Relaxed structures from a DFT study of Cr on Ga's site in Ga2O3 (C2/m)

They can include metastable forms and reference structures, such as a clean host or a free molecule. Learned potentials proposed many of the starting structures, and made any amorphous part.

A periodic cell (CrGa67O102, net moment 3 μB), relaxed in HSE06:
170
Lattice="-3.3507 -4.5598 -11.2842 -1.3888 -12.1593 5.641 -10.8679 6.0797 -5.6454" pbc="T T T"
Ga -13.522 1.52 -15.268
O -13.066 -4.561 -13.492
O -13.066 -1.52 -13.493
O -13.066 1.52 -13.493
Ga -10.177 -3.039 -12.947
Ga -10.177 0 -12.949
O -9.19 -4.56 -12.658
O -9.189 -1.519 -12.66
Ga -13.407 -6.08 -12.332
Ga -13.406 -3.04 -12.334
Ga -13.406 0 -12.335
O -11.519 -3.041 -11.651
O -11.519 0 -11.652
O -11.518 -6.08 -11.65
O -5.39 -4.559 -11.647
O -13.57 -7.6 -10.925
O -7.441 -6.08 -10.923
O -13.57 -4.561 -10.926
O -7.443 -3.039 -10.919
O -13.57 -1.52 -10.926
Ga -11.681 -10.639 -10.241
Ga -11.682 -7.6 -10.241
Ga -5.553 -6.08 -10.239
Ga -11.681 -4.56 -10.242
Ga -5.554 -3.04 -10.239
Ga -11.682 -1.52 -10.241
Ga -11.68 1.52 -10.243
O -9.77 -7.599 -9.915
O -3.641 -6.08 -9.913
O -9.769 -4.557 -9.912
O -9.771 -1.52 -9.92
O -9.769 1.517 -9.912
Ga -8.782 -9.119 -9.624
Ga -8.783 -6.078 -9.625
Ga -8.782 -3.036 -9.614
Ga -8.782 -0.004 -9.614
O -12.022 -12.159 -9.083
O -12.022 -9.119 -9.083
O -5.893 -7.6 -9.081
O -12.022 -6.08 -9.083
O -5.894 -4.56 -9.08
O -12.027 -3.042 -9.086
O -5.893 -1.52 -9.082
O -12.027 0.002 -9.086
O -12.022 3.04 -9.084
O -8.324 -6.081 -7.85
O -8.326 -12.159 -7.847
O -8.326 -9.12 -7.849
O -8.329 -3.035 -7.84
O -8.33 -0.005 -7.84
Ga -5.439 -13.68 -7.306
Ga -5.438 -10.64 -7.306
Ga -11.566 -9.119 -7.308
Ga -5.437 -7.6 -7.306
Ga -11.566 -6.079 -7.308
Ga -5.437 -4.559 -7.305
Ga -11.567 -3.039 -7.312
Ga -5.439 -1.52 -7.308
Ga -11.567 0 -7.312
Ga -11.566 3.04 -7.308
O -4.45 -12.16 -7.017
O -10.578 -10.639 -7.017
O -4.45 -9.12 -7.016
O -10.578 -7.599 -7.018
O -4.45 -6.08 -7.016
O -10.579 -4.559 -7.017
O -4.45 -3.039 -7.015
O -10.584 -1.52 -7.034
O -10.579 1.52 -7.018
O -10.578 4.56 -7.018
Ga -8.668 -13.679 -6.687
Ga -8.667 -10.64 -6.689
Ga -8.666 -7.6 -6.691
Ga -8.666 -4.561 -6.695
Ga -2.538 -3.04 -6.689
Ga -8.666 1.521 -6.696
Cr -8.666 -1.52 -6.634
O -6.779 -13.679 -6.007
O -6.779 -10.64 -6.006
O -12.906 -9.12 -6.009
O -6.778 -7.6 -6.007
O -12.907 -6.08 -6.009
O -6.778 -4.559 -6.005
O -6.771 -1.52 -6.002
O -6.778 1.519 -6.005
O -8.832 -12.159 -5.278
O -8.83 -9.119 -5.282
O -8.829 -6.079 -5.283
O -2.701 -4.559 -5.282
O -8.828 -3.038 -5.28
O -2.701 -1.52 -5.28
O -8.829 -0.002 -5.28
O -8.83 3.039 -5.283
Ga -6.943 -12.159 -4.598
Ga -6.942 -9.12 -4.598
Ga -13.069 -7.599 -4.601
Ga -6.941 -6.08 -4.599
Ga -6.934 -3.043 -4.593
Ga -6.934 0.004 -4.593
Ga -6.942 3.04 -4.598
O -5.031 -15.199 -4.272
O -5.031 -12.159 -4.272
O -5.03 -9.12 -4.271
O -11.158 -7.6 -4.274
O -5.029 -6.08 -4.271
O -11.157 -4.561 -4.274
O -5.025 -3.04 -4.269
O -11.157 -1.521 -4.279
O -5.026 0.001 -4.269
O -11.157 1.52 -4.275
Ga -4.044 -13.679 -3.981
Ga -4.042 -10.64 -3.981
Ga -10.171 -9.121 -3.984
Ga -4.042 -7.6 -3.981
Ga -10.17 -6.081 -3.984
Ga -4.039 -4.561 -3.98
Ga -10.173 -3.041 -3.981
Ga -4.039 -1.52 -3.979
Ga -10.173 0 -3.981
Ga -10.17 3.04 -3.984
O -7.283 -10.639 -3.439
O -7.282 -7.599 -3.44
O -7.282 -4.56 -3.439
O -7.28 -1.52 -3.44
O -7.282 1.52 -3.439
O -3.586 -13.68 -2.206
O -3.587 -10.64 -2.206
O -9.713 -9.119 -2.209
O -3.587 -7.6 -2.206
O -9.715 -6.08 -2.208
O -3.585 -4.56 -2.205
O -9.714 -3.04 -2.207
O -3.585 -1.519 -2.204
O -3.586 1.521 -2.203
Ga -6.826 -10.64 -1.664
Ga -6.826 -7.6 -1.665
Ga -6.826 -4.56 -1.663
Ga -6.826 -1.52 -1.664
O -5.839 -12.16 -1.374
O -5.839 -9.12 -1.374
O -5.838 -6.08 -1.374
O -11.967 -4.56 -1.377
O -5.838 -3.04 -1.375
Ga -10.055 -7.599 -1.05
Ga -3.927 -12.16 -1.048
Ga -3.927 -9.12 -1.047
Ga -3.927 -6.08 -1.047
Ga -10.056 -4.56 -1.049
Ga -3.927 -3.04 -1.047
Ga -3.928 0.001 -1.045
O -2.039 -9.121 -0.364
O -8.167 -7.6 -0.366
O -2.039 -6.079 -0.364
O -8.167 -4.56 -0.366
O -2.039 -3.04 -0.364
O -4.09 -10.639 0.362
O -4.091 -7.599 0.362
O -10.219 -6.08 0.359
O -4.091 -4.559 0.362
Ga -2.202 -10.639 1.044
Ga -2.202 -7.6 1.043
Ga -2.202 -4.56 1.044
O -6.418 -9.119 1.37
O -6.419 -6.079 1.37
Ga -5.428 -10.637 1.663
Ga -5.431 -7.599 1.662
O -2.543 -12.159 2.203
O -2.541 -9.119 2.203
O -2.541 -6.08 2.203
Ga -2.087 -12.159 3.978

A periodic cell (CrGa67O102, charge +2, net moment 1 μB), relaxed in HSE06:
170
Lattice="-3.3507 -4.5598 -11.2842 -1.3888 -12.1593 5.641 -10.8679 6.0797 -5.6454" pbc="T T T"
Ga -13.529 -1.514 -15.264
Ga -13.492 1.512 -15.258
O -13.079 -4.556 -13.479
O -13.073 -1.52 -13.486
O -13.045 1.512 -13.484
Ga -10.164 -3.039 -12.93
Ga -10.179 0.005 -12.943
O -9.186 -4.568 -12.61
O -9.186 -1.514 -12.598
Ga -13.424 -6.081 -12.335
Ga -13.444 -3.035 -12.348
Ga -13.419 0.002 -12.336
O -5.425 -4.516 -11.654
O -11.505 -6.038 -11.639
O -11.518 -3.04 -11.629
O -11.506 -0.042 -11.629
O -13.551 -7.573 -10.927
O -7.435 -6.055 -10.942
O -13.606 -4.551 -10.924
O -7.541 -3.039 -10.774
Ga -11.764 -4.543 -10.263
Ga -11.765 -1.534 -10.259
Ga -11.677 -10.628 -10.239
Ga -11.66 -7.585 -10.25
Ga -5.545 -6.08 -10.242
Ga -5.473 -3.042 -10.222
Ga -11.669 1.509 -10.242
O -9.743 -7.564 -9.923
O -3.642 -6.068 -9.911
O -9.668 -4.445 -9.866
O -9.669 -1.629 -9.86
O -9.75 1.491 -9.91
Ga -8.779 -9.109 -9.638
Ga -8.712 -6.093 -9.607
Cr -8.741 -3.037 -9.594
Ga -8.717 0.021 -9.595
O -12.016 -12.151 -9.073
O -12.005 -9.097 -9.088
O -5.923 -7.586 -9.086
O -11.957 -6.043 -9.093
O -5.892 -4.549 -9.09
O -11.996 -3.039 -9.083
O -5.896 -1.536 -9.085
O -11.959 -0.034 -9.088
O -12.006 3.023 -9.083
O -8.333 -3.036 -7.98
O -8.316 -12.126 -7.88
O -8.324 -9.108 -7.861
O -8.33 -6.06 -7.831
O -8.329 -0.007 -7.819
Ga -5.445 -13.686 -7.306
Ga -5.459 -10.642 -7.309
Ga -11.563 -9.113 -7.31
Ga -5.462 -7.594 -7.309
Ga -11.561 -6.073 -7.3
Ga -5.434 -4.558 -7.309
Ga -11.573 -3.035 -7.295
Ga -5.429 -1.522 -7.307
Ga -11.559 0.001 -7.298
Ga -11.562 3.042 -7.305
O -4.47 -12.162 -7.013
O -10.577 -10.636 -7.016
O -4.479 -9.117 -7.022
O -10.574 -7.592 -7.017
O -4.461 -6.08 -7.02
O -10.555 -4.546 -7.042
O -4.439 -3.042 -7.023
O -10.553 -1.526 -7.04
O -10.574 1.52 -7.008
O -10.583 4.568 -7.004
Ga -8.659 -13.614 -6.767
Ga -8.671 -10.617 -6.704
Ga -8.671 -7.614 -6.687
Ga -2.522 -3.042 -6.693
Ga -8.668 1.551 -6.674
Ga -8.699 -4.627 -6.587
Ga -8.697 -1.441 -6.578
O -6.821 -13.725 -6.012
O -6.797 -10.654 -6.005
O -12.896 -9.134 -6.005
O -6.798 -7.591 -6.003
O -12.9 -6.072 -6.008
O -6.807 -4.533 -6.037
O -6.799 -1.538 -6.028
O -6.783 1.512 -5.989
O -8.83 -12.185 -5.292
O -8.841 -9.125 -5.283
O -2.738 -7.612 -5.281
O -8.843 -6.086 -5.258
O -2.688 -4.583 -5.279
O -8.848 -3.033 -5.329
O -2.689 -1.528 -5.29
O -8.829 3.043 -5.27
O -8.837 0.015 -5.245
Ga -6.945 -12.164 -4.596
Ga -6.968 -9.13 -4.587
Ga -13.07 -7.607 -4.594
Ga -6.948 -6.097 -4.577
Ga -6.926 -3.041 -4.608
Ga -6.933 0.019 -4.573
Ga -6.941 3.051 -4.586
O -4.988 -15.199 -4.268
O -5.043 -12.177 -4.274
O -5.065 -9.13 -4.273
O -11.164 -7.605 -4.268
O -5.046 -6.08 -4.284
O -11.156 -4.559 -4.284
O -5.025 -3.054 -4.294
O -11.16 -1.519 -4.289
O -5.025 -0.007 -4.253
O -11.173 1.531 -4.268
Ga -4.014 -13.671 -3.977
Ga -4.082 -10.644 -3.975
Ga -10.179 -9.122 -3.977
Ga -4.086 -7.61 -3.981
Ga -10.191 -6.085 -3.957
Ga -4.039 -4.573 -3.993
Ga -10.181 -3.037 -3.981
Ga -4.039 -1.537 -4.015
Ga -10.202 0.011 -3.961
O -7.293 -4.554 -3.457
O -7.312 -10.658 -3.431
O -7.299 -7.609 -3.431
O -7.277 -1.521 -3.449
O -7.266 1.529 -3.415
O -3.562 -13.675 -2.206
O -3.587 -10.644 -2.212
O -9.718 -9.113 -2.203
O -3.584 -7.613 -2.222
O -9.712 -6.073 -2.196
O -3.572 -4.581 -2.222
O -9.709 -3.029 -2.213
O -3.57 -1.561 -2.239
O -3.642 1.516 -2.17
Ga -6.834 -10.646 -1.657
Ga -6.832 -7.606 -1.658
Ga -6.826 -4.563 -1.678
Ga -6.827 -1.527 -1.671
O -5.839 -12.164 -1.367
O -5.845 -9.128 -1.37
O -5.839 -6.084 -1.391
O -11.963 -4.554 -1.366
O -5.833 -3.043 -1.39
Ga -3.932 -9.126 -1.054
Ga -3.925 -6.095 -1.063
Ga -3.921 -3.076 -1.066
Ga -3.915 -0.074 -1.127
Ga -3.921 -12.16 -1.049
Ga -10.053 -7.59 -1.04
Ga -10.045 -4.55 -1.046
O -2.04 -9.122 -0.364
O -8.166 -7.601 -0.354
O -2.037 -6.086 -0.371
O -8.158 -4.538 -0.37
O -2.043 -3.028 -0.367
O -4.09 -7.601 0.344
O -4.089 -4.557 0.346
O -4.092 -10.644 0.366
O -10.204 -6.071 0.363
Ga -2.207 -10.643 1.047
Ga -2.211 -7.6 1.045
Ga -2.212 -4.557 1.045
O -6.417 -9.116 1.394
O -6.419 -6.063 1.357
Ga -5.435 -7.584 1.627
Ga -5.432 -10.639 1.659
O -2.549 -12.16 2.21
O -2.557 -9.124 2.205
O -2.55 -6.08 2.196
Ga -2.082 -12.152 3.983

A periodic cell (CrGa67O102, charge +3), relaxed in HSE06:
170
Lattice="-3.3507 -4.5598 -11.2842 -1.3888 -12.1593 5.641 -10.8679 6.0797 -5.6454" pbc="T T T"
Ga -13.506 1.529 -15.282
O -13.045 -4.57 -13.472
O -13.037 -1.505 -13.51
O -13.015 1.552 -13.506
Ga -10.141 -3.034 -12.992
Ga -10.159 -0.005 -12.962
O -9.176 -1.517 -12.666
O -9.193 -4.562 -12.635
Ga -13.392 -3.014 -12.372
Ga -13.358 0.017 -12.355
Ga -13.427 -6.08 -12.325
O -5.387 -4.555 -11.653
O -11.495 -3.022 -11.693
O -11.495 0.01 -11.652
O -11.492 -6.091 -11.581
O -13.541 -7.58 -10.903
O -7.44 -6.077 -10.919
O -13.527 -4.598 -10.887
O -7.453 -3.055 -10.922
O -13.535 -1.53 -10.935
Ga -11.642 -7.722 -10.413
Ga -11.639 -4.457 -10.398
Ga -11.678 -10.689 -10.273
Ga -11.67 -1.493 -10.253
Ga -5.542 -6.071 -10.23
Ga -5.561 -3.041 -10.238
Ga -11.671 1.49 -10.223
O -9.819 -7.585 -9.867
O -3.629 -6.068 -9.919
O -9.815 -4.584 -9.865
O -9.773 -1.531 -9.914
O -9.767 1.519 -9.922
Ga -8.794 -9.116 -9.635
Ga -8.771 -6.086 -9.642
Ga -8.791 -3.053 -9.632
Ga -8.782 -0.008 -9.622
O -12.018 -12.17 -9.092
O -12.023 -9.112 -9.131
O -5.892 -7.578 -9.057
O -5.891 -4.555 -9.071
O -12.019 -3.064 -9.114
O -5.928 -1.528 -9.084
O -12.023 -0.014 -9.069
O -12.035 2.992 -9.041
O -12.104 -6.081 -8.842
O -8.343 -12.135 -7.849
O -8.396 -9.073 -7.844
O -8.363 -6.08 -7.845
O -8.401 -3.088 -7.836
O -8.346 -0.03 -7.843
Ga -11.674 -9.181 -7.359
Ga -5.442 -13.655 -7.259
Ga -5.439 -10.622 -7.289
Ga -5.355 -7.585 -7.309
Cr -11.564 -6.082 -7.33
Ga -5.365 -4.554 -7.318
Ga -11.684 -2.986 -7.341
Ga -5.484 -1.536 -7.315
Ga -11.569 -0.003 -7.29
Ga -11.561 3.022 -7.261
O -10.712 -7.468 -7.097
O -10.712 -4.697 -7.088
O -10.581 4.558 -7.057
O -4.454 -12.141 -6.987
O -10.6 -10.607 -7.029
O -4.418 -9.123 -7
O -4.385 -6.064 -7.016
O -4.43 -3.012 -7.011
O -10.612 -1.558 -7.009
O -10.576 1.504 -7.001
Ga -8.662 -13.669 -6.7
Ga -8.676 -10.624 -6.689
Ga -8.498 -7.588 -6.665
Ga -8.503 -4.574 -6.657
Ga -2.536 -3.028 -6.69
Ga -8.694 -1.538 -6.677
Ga -8.672 1.508 -6.699
O -12.78 -6.081 -6.26
O -6.795 -13.671 -5.992
O -6.79 -10.608 -6.007
O -12.904 -9.078 -6
O -6.698 -7.579 -6.001
O -6.7 -4.574 -6.004
O -6.802 -1.557 -6.001
O -6.802 1.512 -6.013
O -8.841 -12.139 -5.289
O -8.832 -9.06 -5.312
O -8.817 -6.079 -5.317
O -2.668 -4.536 -5.285
O -8.836 -3.098 -5.295
O -2.646 -1.456 -5.273
O -8.841 -0.031 -5.278
O -8.831 3.043 -5.304
Ga -6.961 -12.159 -4.592
Ga -6.913 -9.126 -4.588
Ga -6.87 -6.087 -4.571
Ga -6.908 -3.033 -4.587
Ga -6.955 -0.012 -4.604
Ga -6.944 3.026 -4.616
Ga -13.086 -7.688 -4.492
O -11.165 -7.601 -4.369
O -11.166 -4.556 -4.351
O -5.028 -15.196 -4.285
O -5.043 -12.158 -4.265
O -5.006 -9.118 -4.265
O -4.976 -6.083 -4.258
O -4.996 -3.035 -4.269
O -11.165 -1.52 -4.257
O -5.036 -0.006 -4.281
O -11.156 1.524 -4.251
Ga -4.054 -13.678 -3.982
Ga -4.043 -10.645 -3.978
Ga -10.166 -9.12 -4.002
Ga -3.997 -7.609 -3.976
Ga -10.179 -6.082 -4.016
Ga -4.001 -4.554 -3.974
Ga -10.17 -3.037 -3.984
Ga -4.031 -1.508 -3.977
Ga -10.17 0.002 -3.967
Ga -10.16 3.047 -3.998
O -7.309 -10.63 -3.452
O -7.255 -4.565 -3.459
O -7.286 1.511 -3.459
O -7.265 -7.599 -3.449
O -7.286 -1.533 -3.429
O -3.6 -13.654 -2.2
O -3.606 -10.657 -2.191
O -9.721 -9.128 -2.231
O -3.534 -7.623 -2.196
O -9.734 -6.094 -2.249
O -3.572 -4.559 -2.192
O -9.723 -3.043 -2.202
O -3.567 -1.514 -2.205
O -3.576 1.521 -2.214
Ga -6.873 -10.625 -1.678
Ga -6.815 -7.607 -1.67
Ga -6.774 -4.577 -1.698
Ga -6.811 -1.524 -1.664
O -5.915 -12.16 -1.377
O -5.842 -9.135 -1.375
O -5.812 -6.098 -1.383
O -11.975 -4.55 -1.408
O -5.837 -3.043 -1.344
Ga -4.065 -12.157 -1.076
Ga -10.057 -7.616 -1.072
Ga -10.07 -4.59 -1.094
Ga -3.945 -9.121 -1.04
Ga -3.908 -6.085 -1.048
Ga -3.913 -3.039 -1.044
Ga -3.919 0.006 -1.048
O -8.167 -7.605 -0.385
O -8.155 -4.592 -0.428
O -2.048 -9.159 -0.34
O -2.038 -6.08 -0.343
O -2.038 -3.036 -0.337
O -10.211 -6.07 0.328
O -4.047 -10.695 0.37
O -4.082 -7.614 0.365
O -4.094 -4.547 0.374
Ga -2.209 -7.546 1.074
Ga -2.205 -4.537 1.069
Ga -2.226 -10.536 1.157
O -6.413 -9.126 1.352
O -6.425 -6.077 1.358
Ga -5.439 -10.646 1.656
Ga -5.435 -7.599 1.657
O -2.472 -12.154 2.152
O -2.566 -9.059 2.25
O -2.559 -6.048 2.227
Ga -2.089 -12.159 3.978

A periodic cell (CrGa67O102, charge +2, net moment 1 μB), relaxed in HSE06:
170
Lattice="-3.3507 -4.5598 -11.2842 -1.3888 -12.1593 5.641 -10.8679 6.0797 -5.6454" pbc="T T T"
Ga -13.511 1.527 -15.278
O -13.052 -4.565 -13.477
O -13.046 -1.51 -13.503
O -13.034 1.539 -13.503
Ga -10.154 -3.034 -12.978
Ga -10.167 0.003 -12.957
O -9.19 -4.561 -12.65
O -9.181 -1.514 -12.666
Ga -13.398 -3.023 -12.357
Ga -13.419 -6.078 -12.326
Ga -13.378 0.01 -12.348
O -5.385 -4.555 -11.655
O -11.502 -3.033 -11.676
O -11.505 0.006 -11.651
O -11.497 -6.086 -11.605
O -13.546 -7.581 -10.906
O -7.437 -6.077 -10.925
O -13.538 -4.587 -10.897
O -7.446 -3.047 -10.927
O -13.547 -1.528 -10.931
Ga -11.648 -7.678 -10.356
Ga -11.677 -10.671 -10.261
Ga -11.646 -4.493 -10.348
Ga -5.545 -6.073 -10.235
Ga -5.556 -3.039 -10.241
Ga -11.674 -1.505 -10.247
Ga -11.674 1.497 -10.231
O -9.792 -7.593 -9.894
O -3.632 -6.071 -9.919
O -9.79 -4.574 -9.892
O -9.771 -1.528 -9.918
O -9.768 1.517 -9.918
Ga -8.786 -9.121 -9.636
Ga -8.772 -6.084 -9.639
Ga -8.785 -3.046 -9.634
Ga -8.782 -0.006 -9.624
O -12.016 -12.166 -9.091
O -12.016 -9.112 -9.115
O -5.893 -7.586 -9.068
O -5.891 -4.555 -9.077
O -12.015 -3.059 -9.104
O -5.916 -1.524 -9.084
O -12.022 -0.012 -9.074
O -12.029 3.006 -9.055
O -12.012 -6.083 -8.954
O -8.339 -12.143 -7.851
O -8.35 -6.081 -7.851
O -8.386 -9.085 -7.846
O -8.389 -3.076 -7.842
O -8.34 -0.023 -7.846
Ga -5.439 -13.662 -7.275
Ga -5.439 -10.626 -7.296
Ga -11.628 -9.141 -7.339
Ga -5.392 -7.589 -7.308
Cr -11.605 -6.082 -7.34
Ga -5.395 -4.555 -7.314
Ga -11.633 -3.026 -7.328
Ga -5.463 -1.528 -7.313
Ga -11.567 -0.011 -7.297
Ga -11.559 3.024 -7.277
O -10.676 -7.49 -7.074
O -10.677 -4.675 -7.068
O -4.452 -12.145 -6.995
O -10.595 -10.61 -7.025
O -4.431 -9.119 -7.005
O -4.412 -6.069 -7.017
O -4.434 -3.022 -7.015
O -10.602 -1.555 -7.011
O -10.576 1.503 -7.007
O -10.578 4.556 -7.044
Ga -8.664 -13.672 -6.699
Ga -8.676 -10.628 -6.692
Ga -8.58 -7.586 -6.676
Ga -8.581 -4.577 -6.671
Ga -2.532 -3.035 -6.693
Ga -8.685 -1.535 -6.684
Ga -8.669 1.509 -6.696
O -12.804 -6.081 -6.16
O -6.788 -13.671 -5.998
O -6.789 -10.616 -6.01
O -12.903 -9.094 -6.001
O -6.739 -7.587 -6.008
O -6.739 -4.568 -6.011
O -6.794 -1.547 -6.007
O -6.791 1.512 -6.014
O -8.838 -12.145 -5.289
O -8.839 -9.077 -5.306
O -8.828 -6.079 -5.305
O -2.68 -4.545 -5.284
O -8.84 -3.081 -5.295
O -2.657 -1.474 -5.277
O -8.836 -0.021 -5.28
O -8.829 3.041 -5.296
Ga -6.955 -12.157 -4.596
Ga -6.926 -9.121 -4.598
Ga -6.901 -6.084 -4.587
Ga -6.921 -3.039 -4.599
Ga -6.949 -0.009 -4.604
Ga -6.941 3.03 -4.611
Ga -13.075 -7.665 -4.527
O -5.027 -15.195 -4.281
O -5.038 -12.157 -4.266
O -5.016 -9.119 -4.269
O -11.159 -7.606 -4.336
O -4.999 -6.082 -4.267
O -11.159 -4.551 -4.324
O -5.007 -3.037 -4.276
O -11.161 -1.517 -4.26
O -5.031 -0.006 -4.284
O -11.156 1.524 -4.259
Ga -4.048 -13.677 -3.982
Ga -4.043 -10.641 -3.98
Ga -10.166 -9.124 -3.991
Ga -4.016 -7.605 -3.98
Ga -10.181 -6.081 -4.005
Ga -4.018 -4.558 -3.979
Ga -10.167 -3.033 -3.98
Ga -4.032 -1.513 -3.983
Ga -10.168 0.004 -3.972
Ga -10.162 3.046 -3.992
O -7.301 -10.631 -3.451
O -7.266 -4.563 -3.456
O -7.283 1.514 -3.454
O -7.273 -7.6 -3.448
O -7.286 -1.531 -3.438
O -3.582 -13.663 -2.204
O -3.585 -10.65 -2.199
O -9.717 -9.127 -2.22
O -3.554 -7.613 -2.203
O -9.728 -6.088 -2.235
O -3.577 -4.56 -2.201
O -9.718 -3.039 -2.201
O -3.57 -1.516 -2.21
O -3.577 1.521 -2.215
Ga -6.853 -10.631 -1.676
Ga -6.816 -7.606 -1.671
Ga -6.793 -4.57 -1.689
Ga -6.814 -1.522 -1.669
O -5.878 -12.159 -1.38
O -5.836 -9.131 -1.378
O -5.821 -6.091 -1.383
O -11.969 -4.552 -1.397
O -5.835 -3.041 -1.362
Ga -4.005 -12.157 -1.067
Ga -10.054 -7.611 -1.064
Ga -10.062 -4.579 -1.077
Ga -3.92 0.004 -1.052
Ga -3.933 -9.119 -1.047
Ga -3.914 -6.083 -1.05
Ga -3.915 -3.039 -1.05
O -8.165 -7.603 -0.38
O -2.037 -6.082 -0.351
O -8.157 -4.575 -0.405
O -2.042 -9.144 -0.347
O -2.036 -3.038 -0.348
O -10.212 -6.072 0.339
O -4.052 -10.683 0.365
O -4.084 -7.611 0.362
O -4.09 -4.553 0.366
Ga -2.212 -10.565 1.121
Ga -2.205 -7.563 1.061
Ga -2.202 -4.544 1.058
O -6.411 -9.127 1.354
O -6.421 -6.08 1.358
Ga -5.433 -10.647 1.653
Ga -5.433 -7.602 1.655
O -2.485 -12.156 2.166
O -2.556 -9.078 2.234
O -2.555 -6.058 2.218
Ga -2.084 -12.16 3.977

A periodic cell (CrGa67O102, charge +1, net moment 2 μB), relaxed in HSE06:
170
Lattice="-3.3507 -4.5598 -11.2842 -1.3888 -12.1593 5.641 -10.8679 6.0797 -5.6454" pbc="T T T"
Ga -13.526 -1.517 -15.265
Ga -13.505 1.516 -15.261
O -13.071 -4.558 -13.486
O -13.069 -1.52 -13.489
O -13.053 1.515 -13.486
Ga -10.174 -3.04 -12.942
Ga -10.178 0.002 -12.948
O -9.191 -4.564 -12.639
O -9.191 -1.517 -12.633
Ga -13.414 -6.078 -12.333
Ga -13.425 -3.038 -12.34
Ga -13.411 -0.001 -12.332
O -11.508 -6.055 -11.643
O -5.403 -4.539 -11.648
O -11.52 -3.04 -11.64
O -11.508 -0.026 -11.636
O -13.56 -7.584 -10.925
O -7.442 -6.066 -10.93
O -13.586 -4.556 -10.923
O -7.478 -3.041 -10.865
O -13.586 -1.525 -10.924
Ga -11.718 -4.546 -10.251
Ga -11.679 -10.633 -10.241
Ga -11.672 -7.591 -10.246
Ga -5.551 -6.079 -10.239
Ga -5.511 -3.041 -10.237
Ga -11.718 -1.532 -10.249
Ga -11.676 1.513 -10.24
O -9.758 -7.577 -9.921
O -3.643 -6.073 -9.909
O -9.722 -4.481 -9.888
O -9.723 -1.596 -9.884
O -9.761 1.501 -9.914
Ga -8.782 -9.111 -9.631
Ga -8.758 -6.077 -9.619
Cr -8.732 -3.038 -9.6
Ga -8.76 0 -9.613
O -12.021 -12.155 -9.08
O -12.014 -9.107 -9.086
O -5.907 -7.593 -9.083
O -11.982 -6.058 -9.088
O -5.903 -4.551 -9.084
O -12.02 -3.039 -9.08
O -5.904 -1.531 -9.082
O -11.984 -0.021 -9.085
O -12.014 3.031 -9.082
O -8.325 -12.147 -7.859
O -8.327 -9.114 -7.855
O -8.341 -3.038 -7.903
O -8.333 -6.069 -7.844
O -8.333 -0.005 -7.838
Ga -5.44 -13.681 -7.305
Ga -5.449 -10.64 -7.306
Ga -11.565 -9.116 -7.309
Ga -5.448 -7.597 -7.307
Ga -11.563 -6.076 -7.302
Ga -5.433 -4.56 -7.308
Ga -11.574 -3.038 -7.3
Ga -5.431 -1.522 -7.307
Ga -11.563 0 -7.3
Ga -11.565 3.041 -7.305
O -4.459 -12.16 -7.013
O -10.579 -10.638 -7.017
O -4.464 -9.119 -7.017
O -10.577 -7.596 -7.017
O -4.454 -6.08 -7.018
O -10.57 -4.552 -7.025
O -4.442 -3.042 -7.02
O -10.57 -1.524 -7.024
O -10.578 1.52 -7.012
O -10.58 4.563 -7.01
Ga -8.666 -13.652 -6.718
Ga -8.67 -10.63 -6.697
Ga -8.669 -7.606 -6.691
Ga -2.529 -3.041 -6.689
Ga -8.668 1.534 -6.684
Ga -8.683 -4.592 -6.642
Ga -8.682 -1.483 -6.639
O -6.795 -13.7 -6.007
O -6.789 -10.648 -6.005
O -12.902 -9.127 -6.006
O -6.789 -7.595 -6.007
O -12.904 -6.076 -6.007
O -6.792 -4.546 -6.024
O -6.788 -1.53 -6.02
O -6.782 1.514 -6
O -8.834 -12.174 -5.284
O -8.836 -9.123 -5.283
O -8.836 -6.08 -5.274
O -2.694 -4.573 -5.278
O -8.838 -3.037 -5.308
O -2.696 -1.524 -5.283
O -8.834 0.004 -5.268
O -8.831 3.041 -5.277
Ga -6.946 -12.162 -4.595
Ga -6.955 -9.125 -4.593
Ga -13.07 -7.604 -4.596
Ga -6.945 -6.088 -4.59
Ga -6.933 -3.041 -4.604
Ga -6.938 0.009 -4.589
Ga -6.943 3.045 -4.593
O -5.01 -15.199 -4.265
O -5.038 -12.169 -4.27
O -5.047 -9.124 -4.272
O -11.16 -7.605 -4.271
O -5.038 -6.08 -4.278
O -11.157 -4.559 -4.276
O -5.027 -3.045 -4.282
O -11.16 -1.52 -4.279
O -5.029 -0.003 -4.264
O -11.165 1.525 -4.27
Ga -4.028 -13.675 -3.978
Ga -4.062 -10.642 -3.977
Ga -10.175 -9.125 -3.981
Ga -4.063 -7.605 -3.98
Ga -10.18 -6.083 -3.972
Ga -4.041 -4.566 -3.986
Ga -10.175 -3.038 -3.983
Ga -4.04 -1.526 -3.993
Ga -10.185 0.005 -3.973
O -7.296 -10.649 -3.435
O -7.291 -7.604 -3.437
O -7.288 -4.557 -3.45
O -7.282 -1.521 -3.447
O -7.278 1.523 -3.43
O -3.573 -13.677 -2.204
O -3.588 -10.642 -2.207
O -9.717 -9.118 -2.206
O -3.587 -7.605 -2.212
O -9.714 -6.077 -2.203
O -3.579 -4.569 -2.213
O -9.71 -3.033 -2.21
O -3.581 -1.535 -2.217
O -3.612 1.518 -2.185
Ga -6.83 -10.643 -1.661
Ga -6.83 -7.602 -1.662
Ga -6.827 -4.561 -1.673
Ga -6.827 -1.523 -1.671
O -5.839 -12.162 -1.372
O -5.843 -9.123 -1.372
O -5.84 -6.081 -1.383
O -11.965 -4.556 -1.37
O -5.837 -3.041 -1.384
Ga -3.928 -6.086 -1.054
Ga -3.925 -3.055 -1.056
Ga -3.924 -0.031 -1.076
Ga -3.924 -12.16 -1.046
Ga -3.931 -9.122 -1.049
Ga -10.054 -7.596 -1.046
Ga -10.05 -4.555 -1.049
O -2.042 -9.121 -0.362
O -8.167 -7.6 -0.361
O -2.039 -6.082 -0.365
O -8.163 -4.548 -0.369
O -2.042 -3.032 -0.364
O -4.093 -10.642 0.366
O -4.092 -7.599 0.355
O -10.211 -6.075 0.361
O -4.091 -4.556 0.354
Ga -2.205 -10.641 1.048
Ga -2.208 -7.6 1.047
Ga -2.208 -4.558 1.046
O -6.419 -9.118 1.382
O -6.419 -6.07 1.364
Ga -5.435 -7.592 1.648
Ga -5.433 -10.639 1.663
O -2.545 -12.16 2.208
O -2.55 -9.121 2.206
O -2.548 -6.079 2.201
Ga -2.083 -12.156 3.982
